Relaxed surfaces of ScZr3C3O (Amm2)

Miller indices refer to the conventional cell with roughly a = 3.3 Å, b = 9.3 Å, c = 6.6 Å. A slab's termination, or an adsorbate's site, needn't be the most stable one. Unless it was free, the lattice is the bulk crystal's, which may come from another functional.

A (010) slab (9 C, 3 O, 3 Sc and 9 Zr atoms), relaxed in r2SCAN with the first 8 atoms held:
24
Lattice="3.3014 0 0 0 6.5982 0 0 0 26.7059" pbc="T T F"
Zr 1.651 0 12.247
C 0 1.658 12.195
Zr 1.651 3.299 12.166
C 0 4.957 12.219
Sc 0 1.624 14.54
O 1.651 3.296 14.54
Zr 0 5.006 14.54
C 1.651 6.579 14.54
C 0 1.631 7.584
Zr 1.651 3.307 7.619
C 0 4.968 7.562
Zr 1.651 6.584 7.629
O 1.651 6.589 9.804
Zr 0 1.718 9.892
C 1.651 3.28 9.852
Sc 0 4.91 9.894
Zr 1.651 6.589 16.818
C 0 1.663 16.926
Zr 1.651 3.312 16.869
C 0 4.956 16.888
Zr 0 1.72 19.092
Sc 0 4.911 19.107
C 1.651 3.248 19.195
O 1.651 6.58 19.195

A (102) slab (15 C, 5 O, 5 Sc and 15 Zr atoms), relaxed in r2SCAN with the first 8 atoms held:
40
Lattice="6.5997 0 0 0.0016 6.5997 0 0 0 24.3936" pbc="T T F"
O 0.823 0.823 12.211
C 4.125 0.808 12.202
Sc 2.484 2.484 12.226
Zr 5.742 2.499 12.208
C 0.809 4.125 12.202
C 4.132 4.131 12.222
Zr 2.501 5.742 12.208
Zr 5.743 5.742 12.167
C 4.094 0.849 7.518
C 0.85 4.094 7.518
C 0.857 0.856 7.61
Zr 2.44 2.439 7.641
Zr 5.797 2.455 7.647
O 4.125 4.124 7.645
Zr 2.456 5.797 7.647
Sc 5.774 5.773 7.613
O 2.479 2.479 9.814
C 5.777 2.461 9.829
C 2.463 5.776 9.829
Zr 0.781 0.781 9.869
Zr 4.159 0.787 9.897
Sc 4.146 4.145 9.903
Zr 0.788 4.159 9.897
C 5.783 5.782 9.889
Sc 0.837 0.837 14.519
Zr 4.091 0.848 14.518
Zr 0.849 4.09 14.518
Zr 4.088 4.087 14.492
C 2.478 2.478 14.56
C 5.763 2.468 14.572
C 2.469 5.763 14.572
O 5.77 5.769 14.571
C 0.826 0.825 16.828
Zr 2.428 2.427 16.791
Zr 5.805 2.432 16.765
O 4.15 4.149 16.769
Zr 2.433 5.804 16.765
Sc 5.791 5.79 16.78
C 4.108 0.821 16.867
C 0.822 4.108 16.867
